Relaxed structures from a DFT study of H2O adsorbed on dried amorphous SiO2, with strained, exposed Si and 1.4 free OH per nm²

They can include metastable forms and reference structures, such as a clean host or a free molecule. Learned potentials proposed many of the starting structures, and made any amorphous part.

A slab (H10O59Si29), relaxed in r2SCAN+rVV10 with the first 34 atoms held:
98
Lattice="12.0481 0 0 -0.1842 12.0409 0 0 0 27" pbc="T T F"
H 6.495 8.504 5
H 1.397 2.37 5.221
H 5.891 4.253 5.189
H 11.44 11.547 5.236
O 0.269 11.591 5.618
O 0.771 2.226 5.933
O 8.161 3.645 6.092
H 10.633 4.226 6.212
Si 6.606 3.958 6.436
Si 6.571 8.685 6.449
Si 0.771 0.764 6.654
O 7.192 10.182 6.744
H 2.94 4.14 6.884
Si 9.444 3.98 7.027
O 5.941 2.668 7.147
O 7.549 7.546 7.092
O 5.076 8.57 7.086
O 2.237 0.405 7.21
O 6.488 5.182 7.481
O 9.145 0.083 7.704
O 11.695 0.874 7.784
O 9.067 5.368 7.81
O 3.884 10.753 7.875
O 9.703 2.679 7.951
Si 7.654 6.183 7.968
Si 7.948 10.878 8
Si 3.326 0.06 8.346
Si 10.2 1.178 8.301
Si 4.285 9.267 8.312
O 8.806 9.659 8.647
O 2.967 8.441 8.835
O 6.863 11.426 9.101
O 5.329 9.28 9.562
O 2.308 11.819 9.685
Si 2.938 4.277 8.357
O 3.011 5.874 8.509
Si 5.335 2.517 8.643
O 4.485 1.144 8.651
O 4.302 3.695 8.999
O 1.706 3.619 9.217
O 7.377 6.431 9.538
Si 2.865 7.032 9.595
O 6.551 2.689 9.698
O 10.404 1.062 9.877
O 1.425 6.807 10.308
Si 9.164 9.539 10.256
O 9.111 3.221 10.646
O 4.137 7.078 10.618
O 9.051 8.006 10.748
O 10.588 10.148 10.709
Si 7.073 11.595 10.681
Si 1.328 3.286 10.778
O 8.011 0.956 10.926
Si 7.645 2.538 10.868
O 11.772 3.088 10.931
Si 5.057 8.394 10.934
Si 10.392 2.246 10.977
Si 7.767 7.045 10.976
O 8.026 10.356 11.059
Si 2.05 0.274 11.176
O 2.091 1.916 11.243
O 6.472 7.876 11.528
O 0.341 11.886 11.53
O 1.75 4.599 11.684
O 5.788 11.738 11.654
Si 1.227 6.154 11.781
O 4.261 9.307 11.989
Si 11.379 10.711 12.02
O 8.14 5.922 12.069
O 7.099 2.978 12.306
O 2.859 11.611 12.258
O 10.15 1.486 12.365
O 11.767 6.147 12.381
O 0.28 9.494 12.527
O 1.997 7.26 12.722
Si 3.628 10.386 13.015
O 10.309 11.236 13.176
Si 9.328 0.386 13.285
O 7.734 11.519 13.316
Si 6.123 11.947 13.277
Si 1.258 8.555 13.424
Si 8.505 5.551 13.607
O 6.301 1.373 13.942
Si 7.598 2.597 13.852
O 8.648 3.987 13.933
O 2.499 9.538 13.892
O 4.888 11.018 13.881
Si 11.425 6.429 13.969
O 9.8 6.431 14.062
O 8.792 1.538 14.35
H 6.706 6.755 14.371
O 0.175 7.799 14.421
O 7.196 5.95 14.558
O -0.032 5.257 14.922
H 11.514 4.439 14.956
H 6.622 4.465 15.003
H 5.675 3.102 15.088
O 6.574 3.461 15.065

A slab (H10O59Si29), relaxed in r2SCAN+rVV10 with the first 34 atoms held:
98
Lattice="12.0481 0 0 -0.1842 12.0409 0 0 0 27" pbc="T T F"
H 6.495 8.504 5
H 1.397 2.37 5.221
H 5.891 4.253 5.189
H 11.44 11.547 5.236
O 0.269 11.591 5.618
O 0.771 2.226 5.933
O 8.161 3.645 6.092
H 10.633 4.226 6.212
Si 6.606 3.958 6.436
Si 6.571 8.685 6.449
Si 0.771 0.764 6.654
O 7.192 10.182 6.744
H 2.94 4.14 6.884
Si 9.444 3.98 7.027
O 5.941 2.668 7.147
O 7.549 7.546 7.092
O 5.076 8.57 7.086
O 2.237 0.405 7.21
O 6.488 5.182 7.481
O 9.145 0.083 7.704
O 11.695 0.874 7.784
O 9.067 5.368 7.81
O 3.884 10.753 7.875
O 9.703 2.679 7.951
Si 7.654 6.183 7.968
Si 7.948 10.878 8
Si 3.326 0.06 8.346
Si 10.2 1.178 8.301
Si 4.285 9.267 8.312
O 8.806 9.659 8.647
O 2.967 8.441 8.835
O 6.863 11.426 9.101
O 5.329 9.28 9.562
O 2.308 11.819 9.685
Si 2.993 4.281 8.363
O 3.071 5.875 8.532
Si 5.354 2.495 8.63
O 4.486 1.139 8.655
O 4.356 3.692 9.016
O 1.764 3.616 9.213
O 7.381 6.416 9.546
O 6.665 2.604 9.565
Si 2.866 7.038 9.605
O 10.414 1.048 9.88
O 1.415 6.792 10.289
Si 9.156 9.516 10.25
O 10.628 10.078 10.58
O 9.193 3.202 10.678
O 4.103 7.119 10.664
Si 7.106 11.613 10.688
Si 7.717 2.532 10.765
Si 1.373 3.289 10.767
O 9.021 7.994 10.775
O 11.82 3.092 10.879
O 8.079 0.959 10.969
Si 10.473 2.215 11
Si 7.734 7.029 10.999
Si 5.046 8.424 10.952
O 8.053 10.375 11.082
Si 2.037 0.276 11.165
O 2.11 1.914 11.248
O 6.455 7.891 11.523
O 0.324 11.877 11.464
O 1.769 4.601 11.681
O 5.827 11.812 11.67
Si 1.203 6.141 11.762
Si 11.351 10.689 11.905
O 4.293 9.364 12.021
O 7.016 3.104 12.078
O 8.049 5.907 12.12
O 11.728 6.104 12.33
O 2.827 11.623 12.265
O 10.363 1.486 12.421
O 0.264 9.503 12.478
O 1.948 7.252 12.716
Si 3.606 10.42 13.035
O 10.196 11.166 12.959
Si 6.274 0.041 13.294
Si 9.386 0.489 13.348
Si 1.2 8.55 13.393
O 7.7 11.699 13.471
Si 7.372 2.74 13.618
Si 8.224 5.734 13.735
O 6.167 1.59 13.882
Si 11.387 6.34 13.924
O 2.458 9.536 13.875
O 4.849 11.144 13.887
O 8.698 1.925 14.021
O 9.786 6.079 14.102
O 7.64 4.257 14.219
O 0.053 7.786 14.341
H 6.45 6.889 14.444
O 7.403 6.869 14.553
H 11.808 4.372 14.868
O 0.117 5.262 14.861
O 10.087 0.254 15.057
H 10.119 11.364 15.214
H 9.505 0.615 15.74

A slab (H10O59Si29), relaxed in r2SCAN+rVV10 with the first 34 atoms held:
98
Lattice="12.0481 0 0 -0.1842 12.0409 0 0 0 27" pbc="T T F"
H 6.495 8.504 5
H 1.397 2.37 5.221
H 5.891 4.253 5.189
H 11.44 11.547 5.236
O 0.269 11.591 5.618
O 0.771 2.226 5.933
O 8.161 3.645 6.092
H 10.633 4.226 6.212
Si 6.606 3.958 6.436
Si 6.571 8.685 6.449
Si 0.771 0.764 6.654
O 7.192 10.182 6.744
H 2.94 4.14 6.884
Si 9.444 3.98 7.027
O 5.941 2.668 7.147
O 7.549 7.546 7.092
O 5.076 8.57 7.086
O 2.237 0.405 7.21
O 6.488 5.182 7.481
O 9.145 0.083 7.704
O 11.695 0.874 7.784
O 9.067 5.368 7.81
O 3.884 10.753 7.875
O 9.703 2.679 7.951
Si 7.654 6.183 7.968
Si 7.948 10.878 8
Si 3.326 0.06 8.346
Si 10.2 1.178 8.301
Si 4.285 9.267 8.312
O 8.806 9.659 8.647
O 2.967 8.441 8.835
O 6.863 11.426 9.101
O 5.329 9.28 9.562
O 2.308 11.819 9.685
Si 2.991 4.281 8.363
O 3.072 5.875 8.532
Si 5.355 2.496 8.631
O 4.487 1.139 8.655
O 4.353 3.69 9.015
O 1.762 3.617 9.216
O 7.377 6.419 9.544
O 6.663 2.61 9.569
Si 2.871 7.038 9.606
O 10.412 1.044 9.88
Si 9.159 9.518 10.248
O 1.421 6.791 10.291
O 10.63 10.082 10.578
O 9.195 3.199 10.683
O 4.112 7.118 10.661
Si 7.106 11.614 10.688
Si 7.715 2.536 10.771
Si 1.371 3.287 10.769
O 9.025 7.996 10.773
O 11.819 3.083 10.885
O 8.075 0.962 10.968
Si 10.471 2.207 11.004
Si 7.735 7.033 10.993
Si 5.048 8.425 10.954
O 8.059 10.379 11.082
Si 2.041 0.276 11.166
O 2.112 1.913 11.25
O 6.467 7.911 11.522
O 0.328 11.877 11.472
O 1.762 4.598 11.686
O 5.83 11.807 11.673
Si 1.204 6.14 11.765
Si 11.356 10.684 11.904
O 4.291 9.365 12.018
O 7.019 3.109 12.085
O 8.051 5.919 12.117
O 11.725 6.11 12.326
O 2.831 11.625 12.269
O 10.363 1.47 12.422
O 0.272 9.498 12.468
O 1.949 7.25 12.719
Si 3.609 10.419 13.037
O 10.212 11.156 12.973
Si 6.279 0.038 13.297
Si 9.384 0.471 13.357
Si 1.204 8.548 13.392
O 7.705 11.688 13.467
Si 7.377 2.739 13.626
Si 8.196 5.733 13.735
O 6.174 1.586 13.882
Si 11.369 6.357 13.916
O 2.456 9.54 13.876
O 4.854 11.139 13.889
O 8.703 1.919 14.019
O 9.763 6.121 14.086
O 7.67 4.247 14.229
H 7.271 7.677 14.339
O 0.049 7.793 14.337
O 7.229 6.743 14.552
H 11.76 4.383 14.846
O 0.079 5.268 14.861
O 10.112 0.299 15.054
H 10.766 11.862 15.089
H 10.113 1.127 15.551

A slab (H10O59Si29), relaxed in r2SCAN+rVV10 with the first 34 atoms held:
98
Lattice="12.0481 0 0 -0.1842 12.0409 0 0 0 27" pbc="T T F"
H 6.495 8.504 5
H 1.397 2.37 5.221
H 5.891 4.253 5.189
H 11.44 11.547 5.236
O 0.269 11.591 5.618
O 0.771 2.226 5.933
O 8.161 3.645 6.092
H 10.633 4.226 6.212
Si 6.606 3.958 6.436
Si 6.571 8.685 6.449
Si 0.771 0.764 6.654
O 7.192 10.182 6.744
H 2.94 4.14 6.884
Si 9.444 3.98 7.027
O 5.941 2.668 7.147
O 7.549 7.546 7.092
O 5.076 8.57 7.086
O 2.237 0.405 7.21
O 6.488 5.182 7.481
O 9.145 0.083 7.704
O 11.695 0.874 7.784
O 9.067 5.368 7.81
O 3.884 10.753 7.875
O 9.703 2.679 7.951
Si 7.654 6.183 7.968
Si 7.948 10.878 8
Si 3.326 0.06 8.346
Si 10.2 1.178 8.301
Si 4.285 9.267 8.312
O 8.806 9.659 8.647
O 2.967 8.441 8.835
O 6.863 11.426 9.101
O 5.329 9.28 9.562
O 2.308 11.819 9.685
Si 3.072 4.284 8.359
O 3.151 5.878 8.515
O 4.478 1.134 8.641
Si 5.381 2.454 8.632
O 4.437 3.691 9.031
O 1.846 3.617 9.198
O 7.36 6.398 9.545
O 6.699 2.355 9.574
Si 2.871 7.028 9.589
O 10.381 1.061 9.877
O 1.399 6.751 10.212
Si 9.113 9.476 10.255
O 9.142 3.203 10.591
O 10.55 10.101 10.614
O 11.815 3.183 10.714
Si 1.383 3.319 10.732
O 4.085 7.113 10.669
O 9.003 7.952 10.749
Si 7.045 11.561 10.704
Si 7.72 2.481 10.793
Si 10.492 2.306 10.917
Si 7.706 7 11.012
Si 5.026 8.418 10.957
Si 1.986 0.281 11.149
O 7.966 10.305 11.077
O 8.155 0.87 11.194
O 2.052 1.919 11.238
O 0.262 11.896 11.42
O 6.439 7.892 11.514
O 5.736 11.868 11.602
O 1.75 4.62 11.663
Si 1.147 6.152 11.707
Si 11.26 10.763 11.919
O 4.245 9.372 11.993
O 6.972 3.065 12.059
O 8.006 5.87 12.122
O 10.362 1.636 12.347
O 11.669 6.084 12.26
O 2.744 11.608 12.256
O 1.839 7.323 12.622
O 0.105 9.595 12.598
Si 9.152 0.578 12.914
O 10.047 11.333 12.889
Si 3.516 10.393 13.016
Si 6.155 0.031 13.264
Si 1.085 8.564 13.389
O 7.565 11.634 13.383
Si 7.299 2.7 13.62
H 8.178 9.827 13.606
Si 8.155 5.682 13.752
O 2.372 9.522 13.849
O 4.754 11.133 13.85
O 6.079 1.574 13.861
O 8.625 1.815 13.899
Si 11.333 6.273 13.869
O 8.516 8.948 13.851
O 9.746 5.995 14.068
O 7.613 4.181 14.22
O -0.035 7.734 14.3
H 9.346 9.125 14.305
H 7.528 7.627 14.478
O 7.238 6.698 14.585
O 0.113 5.199 14.758
H 11.783 4.324 14.863

A slab (H10O59Si29), relaxed in r2SCAN+rVV10 with the first 34 atoms held:
98
Lattice="12.0481 0 0 -0.1842 12.0409 0 0 0 27" pbc="T T F"
H 6.495 8.504 5
H 1.397 2.37 5.221
H 5.891 4.253 5.189
H 11.44 11.547 5.236
O 0.269 11.591 5.618
O 0.771 2.226 5.933
O 8.161 3.645 6.092
H 10.633 4.226 6.212
Si 6.606 3.958 6.436
Si 6.571 8.685 6.449
Si 0.771 0.764 6.654
O 7.192 10.182 6.744
H 2.94 4.14 6.884
Si 9.444 3.98 7.027
O 5.941 2.668 7.147
O 7.549 7.546 7.092
O 5.076 8.57 7.086
O 2.237 0.405 7.21
O 6.488 5.182 7.481
O 9.145 0.083 7.704
O 11.695 0.874 7.784
O 9.067 5.368 7.81
O 3.884 10.753 7.875
O 9.703 2.679 7.951
Si 7.654 6.183 7.968
Si 7.948 10.878 8
Si 3.326 0.06 8.346
Si 10.2 1.178 8.301
Si 4.285 9.267 8.312
O 8.806 9.659 8.647
O 2.967 8.441 8.835
O 6.863 11.426 9.101
O 5.329 9.28 9.562
O 2.308 11.819 9.685
Si 2.932 4.277 8.347
O 2.957 5.877 8.461
O 4.48 1.158 8.653
Si 5.336 2.531 8.663
O 4.31 3.724 8.985
O 1.718 3.604 9.218
O 7.364 6.444 9.533
Si 2.85 7.018 9.569
O 6.488 2.707 9.816
O 10.386 1.062 9.881
O 1.418 6.799 10.3
Si 9.173 9.556 10.253
O 4.16 7.008 10.545
O 9.083 3.232 10.595
O 9.039 8.027 10.737
O 10.605 10.153 10.688
Si 7.059 11.577 10.677
Si 1.331 3.285 10.777
O 7.967 0.948 10.949
Si 10.381 2.282 10.939
Si 7.646 2.535 10.935
O 11.764 3.106 10.893
Si 5.018 8.358 10.898
Si 7.744 7.084 10.959
O 8.06 10.386 11.086
Si 2.054 0.264 11.185
O 2.078 1.909 11.25
O 6.445 7.902 11.519
O 0.338 11.886 11.548
O 5.733 11.624 11.584
O 1.731 4.602 11.683
Si 1.216 6.161 11.783
O 4.089 9.216 11.879
Si 11.35 10.728 12.021
O 8.14 5.979 12.059
O 10.1 1.578 12.35
O 2.861 11.578 12.258
O 11.768 6.167 12.414
O 7.332 2.92 12.48
O 0.21 9.504 12.58
O 1.98 7.284 12.7
Si 3.581 10.292 12.971
O 10.213 11.288 13.11
Si 5.957 11.849 13.211
Si 9.273 0.465 13.253
Si 1.237 8.562 13.43
O 7.606 11.721 13.358
Si 8.569 5.832 13.613
O 5.517 1.18 13.732
O 4.923 10.715 13.806
Si 8.082 2.973 13.947
O 9.032 4.298 13.922
O 2.463 9.528 13.903
Si 11.404 6.522 13.986
O 9.803 6.808 13.985
H 5.89 1.847 14.327
O 8.882 1.62 14.391
H 6.721 6.849 14.408
O 0.234 7.811 14.481
O 7.278 6.084 14.573
H 11.233 4.52 14.923
O 11.79 5.302 14.971
O 6.909 3.146 15.066
H 6.574 4.046 15.17
